Relaxed crystal structures

Re2O5(OH) (Amm2), relaxed in r2SCAN:
{"group": "Amm2", "cell": {"a": 3.743, "b": 7.721, "c": 7.42}, "sites": [["Re", "4d", 0, 0.2624, 0.25], ["O", "4e", 0.5, 0.2562, 0.2484], ["O", "2a", 0, 0, 0.1874], ["O", "2a", 0, 0, 0.7863], ["O", "4d", 0, 0.2868, -0.0037], ["H", "2a", 0, 0, 0.0565]]}

NaIr2O6 (P-31m), relaxed in r2SCAN:
{"group": "P-31m", "cell": {"a": 5.249, "c": 4.895}, "sites": [["Na", "1a", 0, 0, 0], ["Ir", "2d", "1/3", "2/3", 0.5], ["O", "6k", 0.383, 0, 0.2903]]}

TlAs2O6 (P-31m), relaxed in r2SCAN:
{"group": "P-31m", "cell": {"a": 4.897, "c": 5.331}, "sites": [["Tl", "1a", 0, 0, 0], ["As", "2d", "1/3", "2/3", 0.5], ["O", "6k", 0.3812, 0, 0.3074]]}

NaIr2O6 (P-31m), relaxed in PBEsol:
{"group": "P-31m", "cell": {"a": 5.25, "c": 4.899}, "sites": [["Na", "1a", 0, 0, 0], ["Ir", "2d", "1/3", "2/3", 0.5], ["O", "6k", 0.3848, 0, 0.29]]}

LaBi2O6 (P-31m), relaxed in r2SCAN:
{"group": "P-31m", "cell": {"a": 5.718, "c": 5.096}, "sites": [["La", "1a", 0, 0, 0], ["Bi", "2d", "1/3", "2/3", 0.5], ["O", "6k", 0.3587, 0, 0.2734]]}

LiIr2O6 (R3), relaxed in r2SCAN:
{"group": "R3", "cell": {"a": 4.961, "c": 12.957}, "sites": [["Li", "3a", 0, 0, 0.293], ["Ir", "3a", 0, 0, 0.0054], ["Ir", "3a", 0, 0, 0.504], ["O", "9b", 0.6437, -0.0003, 0.2541], ["O", "9b", 0.3627, 0.0032, 0.7531]]}

CaPt2O6 (P-31m), relaxed in r2SCAN:
{"group": "P-31m", "cell": {"a": 5.222, "c": 4.921}, "sites": [["Ca", "1a", 0, 0, 0], ["Pt", "2d", "1/3", "2/3", 0.5], ["O", "6k", 0.3639, 0, 0.2847]]}

KMo2O6 (Fm-3m), relaxed in r2SCAN:
{"group": "Fm-3m", "cell": {"a": 7.704}, "sites": [["K", "4a", 0, 0, 0], ["Mo", "8c", 0.25, 0.25, 0.25], ["O", "24d", 0, 0.25, 0.25]]}

KOs2O6 (Fm-3m), relaxed in PBEsol:
{"group": "Fm-3m", "cell": {"a": 7.599}, "sites": [["K", "4a", 0, 0, 0], ["Os", "8c", 0.25, 0.25, 0.25], ["O", "24d", 0, 0.25, 0.25]]}

Pt2IrO6 (C2/m), relaxed in r2SCAN:
{"group": "C2/m", "cell": {"a": 14.129, "b": 3.144, "c": 4.554, "beta": 96.69}, "sites": [["Ir", "2a", 0, 0, 0], ["Pt", "4i", 0.659, 0, 0.5498], ["O", "4i", 0.5718, 0, 0.8652], ["O", "4i", 0.0867, 0, 0.3642], ["O", "4i", 0.2379, 0, 0.728]]}

Rh2IrO6 (C2/m), relaxed in r2SCAN:
{"group": "C2/m", "cell": {"a": 14.223, "b": 3.111, "c": 4.464, "beta": 92.93}, "sites": [["Ir", "2a", 0, 0, 0], ["Rh", "4i", 0.6588, 0, 0.5174], ["O", "4i", 0.5576, 0, 0.8089], ["O", "4i", 0.0985, 0, 0.3073], ["O", "4i", 0.2267, 0, 0.7164]]}

InSb2O6 (P-31m), relaxed in PBEsol:
{"group": "P-31m", "cell": {"a": 5.366, "c": 4.66}, "sites": [["In", "1a", 0, 0, 0], ["Sb", "2d", "1/3", "2/3", 0.5], ["O", "6k", 0.3519, 0, 0.2675]]}

YSb2O6 (P-31m), relaxed in PBEsol:
{"group": "P-31m", "cell": {"a": 5.407, "c": 4.799}, "sites": [["Y", "1a", 0, 0, 0], ["Sb", "2d", "1/3", "2/3", 0.5], ["O", "6k", 0.3543, 0, 0.2708]]}

KW2O6 (Fm-3m), relaxed in PBEsol:
{"group": "Fm-3m", "cell": {"a": 7.712}, "sites": [["K", "4a", 0, 0, 0], ["W", "8c", 0.25, 0.25, 0.25], ["O", "24d", 0, 0.25, 0.25]]}
